Relaxed surfaces of BaSrTe2 (R-3m)

Miller indices refer to the conventional cell with roughly a = 4.8 Å, c = 23.6 Å. A slab's termination, or an adsorbate's site, needn't be the most stable one. Unless it was free, the lattice is the bulk crystal's, which may come from another functional.

A (10-14) slab (5 Ba, 5 Sr and 10 Te atoms), relaxed in r2SCAN+rVV10:
20
Lattice="4.8355 0 0 0 9.6784 0 0 0 29.6003" pbc="T T F"
Te 0 4.943 7.88
Ba 2.418 2.419 7.975
Te 0 9.598 7.973
Sr 2.418 7.278 8.098
Sr 0 0.011 11.349
Te 2.418 2.341 11.416
Ba 0 4.839 11.369
Te 2.418 7.35 11.36
Te 0 0.093 14.733
Sr 2.418 2.423 14.8
Ba 2.418 7.262 14.8
Te 0 4.754 14.867
Ba 0 0.007 18.232
Te 2.418 2.505 18.184
Te 2.418 7.174 18.24
Sr 0 4.835 18.251
Sr 2.418 7.247 21.502
Ba 2.418 2.427 21.625
Te 0 4.927 21.627
Te 0 9.582 21.721

A (0001) slab (4 Ba, 4 Sr and 8 Te atoms), relaxed in r2SCAN+rVV10:
16
Lattice="4.8355 0 0 0 8.3754 0 0 0 31.6107" pbc="T T F"
Ba 0 0.072 8.402
Te 2.418 6.949 9.95
Te 0 2.807 9.966
Sr 0 5.497 11.848
Sr 2.418 1.478 11.855
Te 0 8.354 13.698
Te 2.418 4.208 13.756
Ba 0 2.762 15.817
Ba 2.418 7.009 15.794
Te 2.418 1.417 17.913
Te 0 5.564 17.855
Sr 2.418 4.275 19.762
Sr 0 8.293 19.756
Te 2.418 6.964 21.645
Te 0 2.822 21.661
Ba 2.418 1.324 23.209

A (10-14) slab (7 Ba, 7 Sr and 14 Te atoms), relaxed in r2SCAN+rVV10 with the first 6 atoms held:
28
Lattice="4.8355 0 0 0 9.6784 0 0 0 36.4414" pbc="T T F"
Te 0 4.759 14.859
Ba 0 0 18.221
Te 2.418 2.503 18.162
Sr 0 4.839 18.221
Te 2.418 7.175 18.28
Te 0 4.919 21.582
Te 0 4.945 7.878
Ba 2.418 2.421 7.974
Te 0 9.6 7.973
Sr 2.418 7.28 8.102
Sr 0 0.011 11.349
Te 2.418 2.343 11.413
Ba 0 4.843 11.366
Te 2.418 7.353 11.369
Te 0 0.093 14.732
Sr 2.418 2.425 14.793
Ba 2.418 7.265 14.817
Ba 2.418 2.413 21.624
Sr 2.418 7.254 21.648
Te 0 9.585 21.709
Te 2.418 7.335 25.028
Te 2.418 2.326 25.073
Ba 0 4.835 25.076
Sr 0 9.667 25.092
Sr 2.418 2.398 28.339
Te 0 0.078 28.468
Ba 2.418 7.257 28.468
Te 0 4.733 28.563
